Relaxed structures from a DFT study of Mo on B's site in free-standing monolayer h-BN

They can include metastable forms and reference structures, such as a clean host or a free molecule. Learned potentials proposed many of the starting structures, and made any amorphous part.

A slab (B80MoN81, charge +2, net moment 1 μB), relaxed in r2SCAN+rVV10:
162
Lattice="22.4948 0 0 -11.2474 19.4811 0 0 0 16" pbc="T T F"
B 11.247 6.493 7.048
B 10.001 0.003 7.094
B 12.494 0.003 7.091
N 9.998 1.445 7.09
N 12.497 1.445 7.087
B 8.752 2.168 7.119
B 11.247 2.167 7.077
B 13.743 2.168 7.112
N 8.748 3.608 7.102
N 11.247 3.608 7.066
N 13.747 3.608 7.094
B 7.504 4.333 7.131
B 10 4.33 7.07
B 12.495 4.33 7.066
B 14.991 4.333 7.12
N 7.499 5.771 7.099
N 9.998 5.772 7.057
N 12.497 5.772 7.053
N 14.996 5.771 7.088
B 6.254 6.495 7.112
B 8.75 6.493 7.067
B 13.745 6.493 7.059
B 16.241 6.495 7.1
N -3.752 7.938 7.101
N -1.251 7.938 7.136
N 1.251 7.938 7.141
N 3.752 7.938 7.112
N 6.25 7.935 7.081
N 8.749 7.935 7.06
N 11.247 7.935 7.051
N 13.746 7.935 7.053
N 16.245 7.935 7.07
B -2.503 8.662 7.098
B 0 8.663 7.115
B 2.503 8.662 7.105
B 5.003 8.659 7.084
B 7.501 8.656 7.068
B 9.999 8.654 7.062
B 12.496 8.654 7.058
B 14.994 8.656 7.059
B 17.492 8.659 7.073
N -5 10.1 7.061
N -2.5 10.101 7.066
N 0 10.101 7.074
N 2.5 10.101 7.072
N 5 10.1 7.07
N 7.5 10.099 7.078
N 9.998 10.099 7.089
N 12.497 10.099 7.086
N 14.995 10.1 7.07
B -3.75 10.822 7.062
B -1.25 10.824 7.062
B 1.25 10.824 7.065
B 3.751 10.822 7.068
B 6.25 10.818 7.082
B 8.749 10.815 7.105
B 11.247 10.814 7.117
B 13.746 10.815 7.1
B 16.245 10.818 7.074
N -6.249 12.262 7.103
N -3.75 12.266 7.068
N -1.25 12.266 7.053
N 1.25 12.266 7.055
N 3.75 12.266 7.073
N 6.249 12.262 7.109
B -4.998 12.982 7.1
B -2.5 12.987 7.064
B 0 12.988 7.054
B 2.5 12.987 7.067
B 4.998 12.982 7.105
N -5 14.43 7.138
N -2.501 14.432 7.077
N 0 14.432 7.058
N 2.501 14.431 7.079
N 5 14.429 7.141
B -3.746 15.151 7.118
B -1.249 15.153 7.07
B 1.249 15.153 7.07
B 3.746 15.151 7.12
N -3.749 16.596 7.145
N -1.25 16.596 7.08
N 1.25 16.596 7.079
N 3.749 16.596 7.144
B -2.495 17.318 7.112
B 0 17.319 7.077
B 2.495 17.318 7.111
N -2.498 18.761 7.121
N 0 18.761 7.081
N 2.498 18.761 7.117
B 7.51 0.004 7.178
B 14.985 0.004 7.172
N 7.498 1.445 7.177
N 14.997 1.445 7.168
B 6.26 2.172 7.246
B 16.235 2.172 7.235
N 6.251 3.609 7.207
N 16.245 3.609 7.195
B 5.01 4.336 7.245
B 17.485 4.336 7.232
N -2.505 5.781 7.239
N 2.505 5.781 7.248
N 5.001 5.772 7.171
N 17.494 5.772 7.158
B -1.255 6.507 7.221
B 1.255 6.507 7.226
B 3.759 6.503 7.171
B 18.736 6.503 7.16
N 8.749 12.262 7.162
N 11.247 12.261 7.192
N 13.746 12.262 7.158
B 7.495 12.973 7.166
B 9.998 12.971 7.232
B 12.497 12.971 7.23
B 15 12.973 7.161
N -7.494 14.42 7.237
N 7.494 14.42 7.24
B -6.242 15.141 7.22
B 6.242 15.141 7.222
B -4.986 17.316 7.227
B 4.986 17.316 7.224
N 4.99 18.761 7.245
N 0 5.78 7.295
N -6.245 16.592 7.29
N 6.245 16.592 7.29
N -4.99 18.761 7.251
B 5.034 0.006 7.373
B 17.461 0.007 7.365
N 5.002 1.446 7.372
N 17.493 1.447 7.361
N 3.754 3.611 7.373
N 18.741 3.611 7.361
B 2.523 4.359 7.376
B 19.972 4.359 7.367
N 9.998 14.422 7.361
N 12.497 14.422 7.359
B 8.735 15.115 7.365
B 13.76 15.115 7.363
B -7.471 17.299 7.447
B 7.471 17.299 7.445
B 3.771 2.179 7.48
B 18.724 2.179 7.47
N -1.265 3.643 7.527
N 1.264 3.643 7.532
B 0 4.366 7.459
B 11.248 15.12 7.469
N -8.727 16.563 7.516
N 8.727 16.563 7.516
N -7.467 18.757 7.517
N 7.467 18.757 7.512
N 2.506 1.451 7.73
N 19.988 1.451 7.723
N 11.247 16.579 7.723
B 2.598 0.006 7.768
B 19.897 0.006 7.764
B -1.303 2.257 7.796
B 1.302 2.257 7.799
B 9.949 17.22 7.775
B 12.546 17.22 7.776
N -9.827 18.656 8.123
N 9.827 18.656 8.121
N -0.001 1.659 8.182
Mo 11.247 19.469 8.952

A slab (B80MoN81, net moment 3 μB), relaxed in r2SCAN+rVV10:
162
Lattice="22.4948 0 0 -11.2474 19.4811 0 0 0 16" pbc="T T F"
N -5 10.101 6.942
N -2.5 10.1 6.914
N 0 10.1 6.906
N 2.5 10.1 6.912
N 5 10.101 6.943
B -3.75 10.822 6.918
B -1.25 10.822 6.896
B 1.25 10.822 6.895
B 3.75 10.822 6.92
N -3.751 12.266 6.91
N -1.25 12.266 6.877
N 1.25 12.266 6.878
N 3.751 12.266 6.914
B -2.501 12.987 6.891
B 0 12.987 6.873
B 2.501 12.987 6.894
N -2.501 14.431 6.896
N 0 14.431 6.874
N 2.501 14.431 6.902
B -3.751 15.153 6.946
B -1.25 15.152 6.888
B 1.25 15.152 6.891
N -1.25 16.596 6.906
N 1.25 16.596 6.91
B 0 17.317 6.917
N 0 18.76 6.946
B 9.998 0 6.973
B 12.497 0 6.976
N 9.997 1.443 6.999
N 12.498 1.443 7.001
B 8.746 2.164 7.036
B 11.248 2.164 7
B 13.749 2.164 7.04
N 8.747 3.607 7.038
N 11.248 3.607 7.009
N 13.748 3.607 7.041
B 9.997 4.329 7.016
B 12.498 4.329 7.018
N 7.498 5.771 7.032
N 9.998 5.772 7.011
N 12.497 5.772 7.012
N 14.997 5.771 7.036
B 3.751 6.494 7.049
B 6.248 6.491 7.027
B 8.748 6.493 7.013
B 11.248 6.494 7.011
B 13.747 6.493 7.015
B 16.247 6.492 7.031
N -3.75 7.936 6.984
N -1.25 7.936 6.985
N 1.25 7.936 6.982
N 3.75 7.936 6.979
N 6.249 7.935 6.987
N 8.748 7.936 7.007
N 11.247 7.937 7.02
N 13.747 7.937 7.006
N 16.246 7.935 6.99
B -5 8.658 6.969
B -2.5 8.657 6.958
B 0 8.657 6.955
B 2.5 8.657 6.954
B 5 8.657 6.966
B 7.499 8.658 6.994
B 9.998 8.659 7.023
B 12.497 8.659 7.021
B 14.996 8.658 6.993
N 7.5 10.102 6.998
N 9.998 10.102 7.049
N 12.497 10.102 7.046
N 14.995 10.102 6.993
B -6.25 10.823 6.97
B 6.25 10.822 6.975
B 8.749 10.824 7.045
B 13.746 10.825 7.04
N -6.25 12.265 6.984
N 6.25 12.265 6.992
B -5 12.987 6.953
B 5 12.987 6.961
N -5 14.431 6.977
N 5 14.43 6.988
B 3.751 15.152 6.955
N -3.75 16.596 6.975
N 3.75 16.596 6.984
B -2.5 17.317 6.951
B 2.5 17.317 6.957
N -2.499 18.76 6.983
N 2.5 18.76 6.989
B 7.5 0 7.054
B 14.995 0 7.061
N 7.496 1.443 7.08
N 14.999 1.443 7.085
N 6.248 3.607 7.133
N 16.247 3.607 7.137
B 7.497 4.328 7.064
B 14.998 4.328 7.068
N -2.502 5.776 7.113
N 0 5.775 7.136
N 2.502 5.775 7.108
N 4.998 5.769 7.072
N 17.497 5.769 7.078
B -3.751 6.494 7.055
B -1.25 6.495 7.075
B 1.251 6.494 7.072
B 11.247 10.824 7.08
N 8.75 12.268 7.095
N 13.745 12.268 7.088
B -7.499 12.986 7.06
B 7.498 12.985 7.069
N -7.497 14.427 7.118
N 7.497 14.426 7.128
B -6.249 15.151 7.073
B 6.248 15.15 7.084
N -6.246 16.593 7.136
N 6.246 16.593 7.146
B -4.998 17.317 7.07
B 4.998 17.316 7.079
N -4.995 18.76 7.11
N 4.995 18.76 7.117
B 6.246 2.164 7.162
B 16.25 2.164 7.167
B 4.997 4.326 7.159
B 17.498 4.326 7.164
N 11.247 12.266 7.153
B 9.999 12.99 7.183
B 12.496 12.99 7.179
B 5.011 0 7.257
B 17.484 -0.001 7.262
N 4.999 1.444 7.285
N 17.497 1.444 7.288
N 3.75 3.606 7.282
N 18.745 3.606 7.286
B -2.505 4.34 7.257
B 0 4.342 7.312
B 2.506 4.339 7.253
N 9.999 14.43 7.307
N 12.496 14.43 7.303
B -8.742 15.141 7.27
B 8.742 15.141 7.276
B -7.487 17.31 7.319
B 7.487 17.309 7.325
B 3.748 2.163 7.413
B 18.748 2.163 7.416
N -1.26 3.632 7.393
N 1.26 3.632 7.392
B 11.248 15.154 7.434
N -8.731 16.573 7.408
N 8.731 16.573 7.412
N -7.471 18.756 7.399
N 7.472 18.756 7.403
N 2.508 1.448 7.682
N 19.988 1.448 7.684
B -1.262 2.224 7.724
B 1.263 2.225 7.723
N 11.248 16.586 7.701
B -9.951 17.276 7.742
B 9.952 17.275 7.743
B -8.688 19.463 7.732
B 8.689 19.463 7.733
N 0.001 1.649 8.089
N -9.815 18.657 8.108
N 9.817 18.657 8.107
Mo 0.001 0.006 9.127

A slab (B80MoN81, charge +1, net moment 2 μB), relaxed in r2SCAN+rVV10:
162
Lattice="22.4948 0 0 -11.2474 19.4811 0 0 0 16" pbc="T T F"
N -4.999 10.101 7.036
N -2.5 10.104 7.028
N 0 10.104 7.028
N 2.5 10.104 7.028
N 5 10.101 7.036
B -3.75 10.824 7.028
B -1.25 10.826 7.019
B 1.25 10.826 7.019
B 3.75 10.824 7.028
N -3.75 12.267 7.029
N -1.25 12.269 7.01
N 1.25 12.269 7.01
N 3.75 12.267 7.029
B -2.5 12.989 7.023
B 0 12.99 7.011
B 2.5 12.989 7.022
N -2.501 14.433 7.036
N 0 14.434 7.019
N 2.501 14.433 7.036
B -1.25 15.154 7.032
B 1.25 15.154 7.032
N -1.251 16.598 7.049
N 1.251 16.598 7.049
B 9.998 0.002 7.082
B 12.497 0.002 7.082
N 9.996 1.444 7.088
N 12.499 1.444 7.087
B 8.748 2.166 7.113
B 11.247 2.165 7.08
B 13.747 2.166 7.112
N 8.746 3.607 7.102
N 11.247 3.607 7.074
N 13.749 3.607 7.101
B 7.5 4.33 7.124
B 9.998 4.328 7.077
B 12.497 4.328 7.076
B 14.995 4.33 7.123
N 4.999 5.772 7.145
N 7.498 5.77 7.092
N 9.997 5.77 7.064
N 12.498 5.77 7.063
N 14.997 5.77 7.091
N 17.496 5.772 7.144
B -3.754 6.502 7.136
B 3.755 6.502 7.137
B 6.251 6.493 7.095
B 8.749 6.491 7.067
B 11.247 6.49 7.057
B 13.746 6.491 7.066
B 16.244 6.493 7.095
N -3.75 7.939 7.075
N -1.25 7.941 7.094
N 1.251 7.941 7.094
N 3.751 7.939 7.075
N 6.249 7.935 7.061
N 8.748 7.933 7.056
N 11.248 7.933 7.056
N 13.747 7.933 7.055
N 16.246 7.935 7.06
B -5.001 8.659 7.053
B -2.502 8.663 7.062
B 0 8.665 7.07
B 2.502 8.663 7.062
B 5.001 8.659 7.054
B 7.5 8.654 7.054
B 9.998 8.652 7.06
B 12.497 8.652 7.06
B 14.996 8.654 7.054
N 7.499 10.098 7.058
N 9.998 10.096 7.082
N 12.497 10.096 7.082
N 14.996 10.098 7.057
B 6.249 10.818 7.052
B 8.749 10.815 7.088
B 11.248 10.812 7.109
B 13.746 10.815 7.088
B 16.246 10.818 7.052
N -6.248 12.262 7.072
N 6.248 12.262 7.072
N 8.749 12.26 7.136
N 13.746 12.26 7.136
B -4.999 12.985 7.061
B 4.999 12.985 7.061
B 7.496 12.974 7.129
B 14.999 12.974 7.129
N -5 14.43 7.093
N 5 14.431 7.092
B -3.748 15.152 7.075
B 3.749 15.152 7.075
N -3.752 16.597 7.103
N 3.752 16.597 7.102
B -2.498 17.319 7.082
B 0 17.319 7.053
B 2.499 17.319 7.081
N -2.501 18.762 7.1
N 0 18.762 7.067
N 2.501 18.762 7.099
B 7.502 0.003 7.152
B 14.993 0.003 7.151
N 7.494 1.445 7.159
N 15.001 1.445 7.158
B 6.249 2.169 7.222
B 16.246 2.169 7.221
N 6.247 3.608 7.19
N 16.248 3.608 7.189
B 5.003 4.333 7.22
B 17.492 4.334 7.219
N -2.503 5.782 7.204
N 2.503 5.782 7.204
B -1.253 6.507 7.181
B 1.253 6.507 7.181
N 11.248 12.258 7.178
B 9.998 12.971 7.21
B 12.497 12.971 7.21
N -7.495 14.418 7.192
N 7.495 14.419 7.191
B -6.245 15.145 7.169
B 6.245 15.145 7.168
N -6.248 16.593 7.23
N 6.249 16.593 7.228
B -4.994 17.317 7.177
B 4.995 17.317 7.176
N -4.999 18.762 7.207
N 4.999 18.762 7.206
B 5.015 0.005 7.319
B 17.48 0.005 7.318
N 4.992 1.446 7.331
N 17.503 1.447 7.33
N 3.749 3.612 7.342
N 18.746 3.612 7.341
B -2.512 4.355 7.337
B 2.512 4.355 7.337
N 0 5.786 7.253
N 9.998 14.418 7.331
N 12.497 14.418 7.331
B 8.737 15.119 7.317
B 13.758 15.119 7.318
B 3.753 2.176 7.444
B 18.741 2.176 7.443
B 0 4.365 7.427
B 11.248 15.121 7.443
B -7.483 17.304 7.375
B 7.484 17.304 7.373
N -7.486 18.759 7.434
N 7.486 18.759 7.432
N -1.26 3.647 7.498
N 1.26 3.647 7.499
N -8.729 16.56 7.452
N 8.729 16.56 7.45
B 2.557 0.006 7.677
B 19.938 0.007 7.676
N 2.495 1.455 7.685
N 20 1.456 7.685
N 11.248 16.572 7.692
B -9.951 17.233 7.72
B 9.952 17.233 7.719
B -1.276 2.252 7.794
B 1.276 2.252 7.794
N -9.858 18.659 8.002
N 9.858 18.66 7.999
N 0 1.675 8.216
Mo 11.247 19.423 8.99

A slab (B80MoN81, charge +2, net moment 1 μB), relaxed in HSE06:
162
Lattice="22.4557 0 0 -11.2278 19.4472 0 0 0 16" pbc="T T F"
B 11.228 6.482 7.048
B 9.984 0.004 7.101
B 12.471 0.004 7.102
N 9.981 1.443 7.091
N 12.475 1.443 7.093
B 8.739 2.166 7.123
B 11.228 2.165 7.077
B 13.717 2.166 7.127
N 8.734 3.603 7.102
N 11.228 3.603 7.062
N 13.722 3.603 7.107
B 7.494 4.327 7.137
B 9.983 4.324 7.066
B 12.473 4.324 7.069
B 14.962 4.326 7.145
N 7.487 5.762 7.103
N 9.981 5.762 7.052
N 12.475 5.762 7.056
N 14.969 5.762 7.111
B 6.245 6.485 7.125
B 8.737 6.483 7.067
B 13.719 6.483 7.073
B 16.21 6.485 7.135
N 3.746 7.924 7.142
N 6.24 7.922 7.094
N 8.734 7.922 7.063
N 11.228 7.922 7.055
N 13.722 7.922 7.069
N 16.216 7.922 7.103
B -2.499 8.648 7.145
B 2.499 8.648 7.14
B 4.996 8.645 7.104
B 7.489 8.641 7.078
B 9.982 8.64 7.068
B 12.474 8.64 7.072
B 14.967 8.641 7.086
B 17.46 8.645 7.113
N -4.992 10.083 7.099
N -2.496 10.083 7.106
N 0 10.082 7.11
N 2.496 10.083 7.1
N 4.992 10.083 7.091
N 7.487 10.082 7.094
N 9.981 10.082 7.105
N 12.475 10.082 7.109
N 14.969 10.082 7.101
B -3.744 10.803 7.099
B -1.248 10.805 7.096
B 1.248 10.805 7.094
B 3.744 10.803 7.093
B 6.239 10.799 7.103
B 8.734 10.796 7.126
B 11.228 10.794 7.142
B 13.722 10.796 7.131
B 16.217 10.798 7.111
N -6.238 12.241 7.146
N -3.744 12.244 7.103
N -1.248 12.244 7.081
N 1.248 12.244 7.079
N 3.744 12.244 7.098
N 6.238 12.241 7.139
B -4.989 12.959 7.141
B -2.495 12.964 7.094
B 0 12.965 7.077
B 2.495 12.964 7.091
B 4.989 12.959 7.136
N -2.496 14.406 7.105
N 0 14.406 7.077
N 2.496 14.406 7.103
B -1.246 15.126 7.09
B 1.246 15.126 7.089
N -1.248 16.568 7.096
N 1.248 16.568 7.096
B -2.489 17.288 7.135
B 0 17.288 7.09
B 2.489 17.288 7.135
N -2.492 18.729 7.137
N 0 18.729 7.088
N 2.492 18.729 7.139
B 7.501 0.005 7.203
B 14.954 0.005 7.207
N 7.487 1.444 7.194
N 14.969 1.443 7.199
N 6.242 3.604 7.227
N 16.214 3.604 7.235
N 4.994 5.762 7.197
N 17.462 5.762 7.206
B 3.755 6.494 7.207
B 18.7 6.494 7.215
N -3.746 7.924 7.15
N -1.249 7.923 7.19
N 1.249 7.923 7.187
B 0 8.648 7.161
N 8.734 12.241 7.197
N 11.228 12.24 7.231
N 13.721 12.241 7.201
B 7.482 12.948 7.205
B 14.974 12.948 7.21
N -4.991 14.404 7.184
N 4.991 14.404 7.181
B -3.738 15.123 7.155
B 3.738 15.123 7.153
N -3.742 16.567 7.181
N 3.742 16.567 7.181
B 6.254 2.17 7.273
B 16.201 2.17 7.28
B 5.007 4.331 7.275
B 17.449 4.331 7.283
N -2.503 5.772 7.305
N 2.503 5.772 7.3
B -1.255 6.497 7.285
B 1.255 6.497 7.282
B 9.98 12.946 7.276
B 12.475 12.946 7.278
N -7.481 14.394 7.299
N 7.481 14.394 7.297
B -6.228 15.112 7.279
B 6.228 15.112 7.277
B -4.974 17.285 7.276
B 4.974 17.285 7.277
N -4.978 18.729 7.295
N 4.978 18.729 7.298
B 5.035 0.008 7.43
B 17.421 0.008 7.434
N 4.998 1.445 7.419
N 17.457 1.445 7.424
N 3.751 3.606 7.42
N 18.705 3.606 7.427
B 2.525 4.356 7.433
B 19.931 4.356 7.438
N 0 5.769 7.364
N 9.98 14.396 7.421
N 12.475 14.396 7.422
B 8.717 15.083 7.432
B 13.738 15.083 7.432
N -6.232 16.563 7.357
N 6.232 16.563 7.358
B 3.776 2.18 7.532
B 18.68 2.18 7.538
B 0 4.362 7.533
B 11.228 15.087 7.534
B -7.45 17.266 7.527
B 7.45 17.266 7.53
N -1.265 3.638 7.606
N 1.265 3.638 7.604
N -8.71 16.533 7.6
N 8.709 16.532 7.603
N -7.445 18.724 7.6
N 7.445 18.724 7.604
N 2.511 1.45 7.793
N 19.945 1.449 7.797
N 11.228 16.548 7.793
B 2.616 0.011 7.85
B 19.84 0.011 7.855
B 1.318 2.26 7.853
B 21.138 2.259 7.855
B 9.929 17.176 7.853
B 12.526 17.176 7.85
N 0.001 1.646 8.219
N -9.802 18.624 8.216
N 9.802 18.623 8.222
Mo 0.001 0 8.952

A slab (B80MoN81, charge +1, net moment 2 μB), relaxed in HSE06:
162
Lattice="22.4557 0 0 -11.2278 19.4472 0 0 0 16" pbc="T T F"
B 11.228 6.479 7.046
N 8.733 7.92 7.045
N 11.228 7.919 7.044
N 13.723 7.92 7.045
B -4.992 8.644 7.046
B 4.992 8.644 7.046
B 7.486 8.64 7.044
B 9.981 8.638 7.05
B 12.475 8.638 7.05
B 14.97 8.64 7.045
N -4.991 10.083 7.027
N -2.496 10.086 7.019
N 0 10.087 7.019
N 2.496 10.086 7.018
N 4.991 10.083 7.027
N 7.486 10.081 7.048
N 14.97 10.081 7.048
B -3.744 10.805 7.018
B -1.248 10.807 7.009
B 1.248 10.807 7.009
B 3.744 10.805 7.018
B 6.238 10.8 7.043
B 16.218 10.8 7.043
N -3.744 12.246 7.019
N -1.248 12.248 6.998
N 1.248 12.248 6.998
N 3.744 12.246 7.019
B -2.496 12.967 7.011
B 0 12.968 6.998
B 2.496 12.967 7.011
N -2.497 14.409 7.026
N 0 14.409 7.006
N 2.497 14.409 7.026
B -1.248 15.128 7.021
B 1.248 15.128 7.021
N -1.249 16.569 7.039
N 1.249 16.569 7.039
B 0 17.289 7.043
B 7.488 0.003 7.148
B 9.981 0.002 7.074
B 12.475 0.002 7.074
B 14.967 0.003 7.149
N 9.979 1.442 7.079
N 12.477 1.442 7.08
B 8.732 2.162 7.106
B 11.228 2.162 7.072
B 13.724 2.162 7.107
N 8.731 3.601 7.094
N 11.228 3.601 7.065
N 13.725 3.601 7.095
B 7.486 4.322 7.118
B 9.98 4.321 7.067
B 12.475 4.321 7.067
B 14.97 4.322 7.119
N 4.99 5.762 7.143
N 7.484 5.76 7.084
N 9.98 5.76 7.053
N 12.476 5.76 7.053
N 14.971 5.76 7.085
N 17.466 5.762 7.144
B -3.747 6.49 7.137
B 3.747 6.49 7.136
B 6.239 6.482 7.089
B 8.733 6.48 7.056
B 13.722 6.48 7.057
B 16.216 6.482 7.09
N -3.744 7.925 7.071
N -1.248 7.928 7.092
N 1.248 7.928 7.092
N 3.744 7.925 7.07
N 6.238 7.921 7.053
N 16.218 7.921 7.053
B -2.497 8.648 7.057
B 0 8.649 7.065
B 2.497 8.648 7.057
N 9.981 10.079 7.073
N 12.475 10.079 7.073
B 8.733 10.796 7.08
B 11.228 10.794 7.102
B 13.722 10.796 7.08
N -6.238 12.241 7.065
N 6.238 12.241 7.065
N 8.734 12.239 7.133
N 13.722 12.239 7.133
B -4.99 12.963 7.054
B 4.99 12.963 7.054
B 7.483 12.952 7.126
B 14.973 12.952 7.126
N -4.992 14.406 7.089
N 4.992 14.406 7.088
B -3.742 15.127 7.069
B 3.742 15.127 7.068
N -3.745 16.569 7.098
N 3.746 16.569 7.098
B -2.495 17.289 7.074
B 2.495 17.289 7.074
N -2.497 18.73 7.093
N 0 18.73 7.058
N 2.497 18.73 7.093
N 7.48 1.442 7.155
N 14.976 1.442 7.155
B 6.238 2.165 7.221
B 16.218 2.165 7.222
N 6.235 3.602 7.188
N 16.22 3.602 7.189
B 4.993 4.326 7.22
B 17.462 4.326 7.221
N -2.498 5.772 7.209
N 2.498 5.772 7.208
B -1.25 6.495 7.185
B 1.25 6.495 7.184
N 11.228 12.237 7.175
B 9.981 12.949 7.209
B 12.475 12.949 7.209
N -7.482 14.394 7.193
N 7.482 14.394 7.193
B -6.235 15.119 7.169
B 6.235 15.119 7.169
N -6.238 16.565 7.232
N 6.238 16.565 7.232
B -4.986 17.287 7.176
B 4.986 17.287 7.176
N -4.991 18.729 7.206
N 4.991 18.73 7.207
B 5.005 0.006 7.321
B 17.451 0.006 7.321
N 4.984 1.444 7.333
N 17.472 1.444 7.334
N 3.742 3.606 7.345
N 18.713 3.606 7.347
B -2.507 4.346 7.345
B 2.507 4.346 7.344
N 0 5.776 7.259
N 9.981 14.394 7.335
N 12.475 14.394 7.336
B 8.722 15.094 7.322
B 13.734 15.093 7.322
B 3.746 2.172 7.448
B 18.71 2.172 7.449
B 0 4.357 7.435
B -7.471 17.275 7.38
B 7.471 17.275 7.38
N -7.473 18.727 7.44
N 7.473 18.727 7.441
N -1.257 3.64 7.508
N 1.257 3.64 7.508
B 11.228 15.096 7.45
N -8.715 16.532 7.46
N 8.715 16.532 7.46
B 2.552 0.008 7.683
B 19.903 0.008 7.684
N 2.491 1.453 7.69
N 19.965 1.453 7.691
N 11.228 16.544 7.701
B 9.935 17.204 7.727
B 12.521 17.204 7.727
B -1.27 2.245 7.8
B 1.27 2.245 7.8
N -9.844 18.63 8.014
N 9.844 18.63 8.013
N 0 1.663 8.218
Mo 11.228 19.38 9.002

A slab (B80MoN81, net moment 3 μB), relaxed in HSE06:
162
Lattice="22.4557 0 0 -11.2278 19.4472 0 0 0 16" pbc="T T F"
N -1.248 12.244 6.847
B 0 12.965 6.845
B -2.496 8.641 6.947
B 0 8.641 6.935
N -2.496 10.082 6.895
N 0 10.082 6.879
N 2.496 10.082 6.902
B -3.744 10.803 6.912
B -1.248 10.803 6.869
B 1.248 10.803 6.873
B 3.744 10.803 6.926
N -3.745 12.244 6.898
N 1.249 12.244 6.853
N 3.745 12.245 6.917
B -2.497 12.965 6.869
B 2.497 12.965 6.882
N -2.497 14.406 6.878
N 0 14.406 6.85
N 2.497 14.406 6.893
B -3.745 15.126 6.938
B -1.249 15.127 6.869
B 1.249 15.127 6.877
N -1.249 16.568 6.895
N 1.249 16.568 6.904
B -2.497 17.288 6.945
B 0 17.288 6.912
B 9.98 0.001 6.983
B 12.476 0.001 6.993
N 9.979 1.441 7.024
N 12.477 1.441 7.033
B 11.228 2.161 7.039
N -3.744 7.922 6.991
N -1.248 7.921 6.969
N 1.248 7.921 6.969
N 3.744 7.922 6.994
N 6.238 7.922 7.04
N 16.218 7.921 7.036
B -4.991 8.642 6.991
B 2.496 8.642 6.95
B 4.991 8.643 6.999
N -4.992 10.083 6.957
N 4.991 10.083 6.972
N 14.969 10.084 7.048
B -6.239 10.803 7.002
B 6.239 10.804 7.02
N -6.239 12.244 7.009
N 6.239 12.244 7.034
B -4.992 12.965 6.957
B 4.992 12.965 6.984
N -4.993 14.406 6.98
N 4.992 14.406 7.011
B 3.745 15.126 6.964
N -3.745 16.567 6.971
N 3.744 16.567 7
B 2.496 17.287 6.965
N -2.496 18.728 6.985
N 0 18.728 6.951
N 2.496 18.728 7.006
B 7.486 0.001 7.064
B 14.969 0 7.092
N 7.482 1.441 7.101
N 14.973 1.441 7.125
B 8.731 2.161 7.068
B 13.725 2.16 7.084
N 8.732 3.601 7.087
N 11.228 3.601 7.067
N 13.724 3.601 7.099
B 7.484 4.321 7.113
B 9.98 4.321 7.078
B 12.476 4.321 7.083
B 14.972 4.321 7.126
N -2.498 5.765 7.121
N 0 5.765 7.134
N 2.498 5.765 7.115
N 4.989 5.759 7.106
N 7.485 5.761 7.093
N 9.98 5.762 7.085
N 12.476 5.762 7.087
N 14.971 5.761 7.099
N 17.466 5.759 7.113
B -3.744 6.483 7.071
B -1.248 6.482 7.071
B 1.248 6.482 7.069
B 3.744 6.483 7.068
B 6.237 6.481 7.077
B 8.732 6.482 7.083
B 11.228 6.482 7.087
B 13.723 6.482 7.086
B 16.219 6.48 7.081
N 8.733 7.923 7.079
N 11.228 7.923 7.094
N 13.723 7.923 7.078
B 7.486 8.643 7.058
B 9.98 8.644 7.096
B 12.475 8.644 7.095
B 14.97 8.643 7.052
N 7.486 10.084 7.06
N 9.981 10.084 7.122
N 12.475 10.084 7.118
B 8.734 10.805 7.112
B 13.722 10.805 7.102
N 13.721 12.246 7.145
B -7.485 12.963 7.099
B 7.485 12.963 7.122
B -6.238 15.124 7.091
B 6.237 15.124 7.125
B -4.99 17.286 7.077
B 4.989 17.286 7.111
N -4.987 18.727 7.12
B 6.234 2.16 7.187
B 16.221 2.16 7.211
N 6.237 3.601 7.168
N 16.219 3.601 7.186
B 4.988 4.319 7.188
B 17.468 4.319 7.202
B 11.228 10.805 7.151
N 8.734 12.246 7.159
N 11.228 12.245 7.22
B 9.982 12.967 7.246
B 12.474 12.967 7.238
N -7.484 14.401 7.152
N 7.483 14.401 7.18
N -6.236 16.564 7.153
N 6.234 16.564 7.189
N 4.986 18.727 7.155
B 5.002 -0.001 7.273
B 17.453 -0.001 7.305
N 4.989 1.441 7.303
N 17.466 1.441 7.331
N 3.743 3.6 7.301
N 18.713 3.6 7.317
B -2.5 4.332 7.275
B 0 4.334 7.32
B 2.501 4.332 7.265
B -8.726 15.115 7.31
B 8.726 15.115 7.331
B -7.474 17.28 7.342
B 3.74 2.159 7.431
N -1.257 3.626 7.41
N 1.258 3.626 7.403
N 9.981 14.405 7.365
N 12.475 14.405 7.356
N -8.715 16.545 7.44
B 7.473 17.279 7.373
N -7.458 18.723 7.418
N 7.458 18.723 7.449
B 18.717 2.159 7.452
B 11.228 15.129 7.486
N 8.715 16.544 7.464
N 2.503 1.446 7.699
N 19.954 1.447 7.717
B -1.258 2.223 7.749
B 1.261 2.222 7.741
N 11.229 16.559 7.743
B -9.932 17.247 7.774
B 9.935 17.247 7.786
B -8.673 19.429 7.751
B 8.675 19.429 7.772
N 0.002 1.651 8.118
N -9.798 18.628 8.134
N 9.803 18.628 8.147
Mo 0.007 0.012 9.155
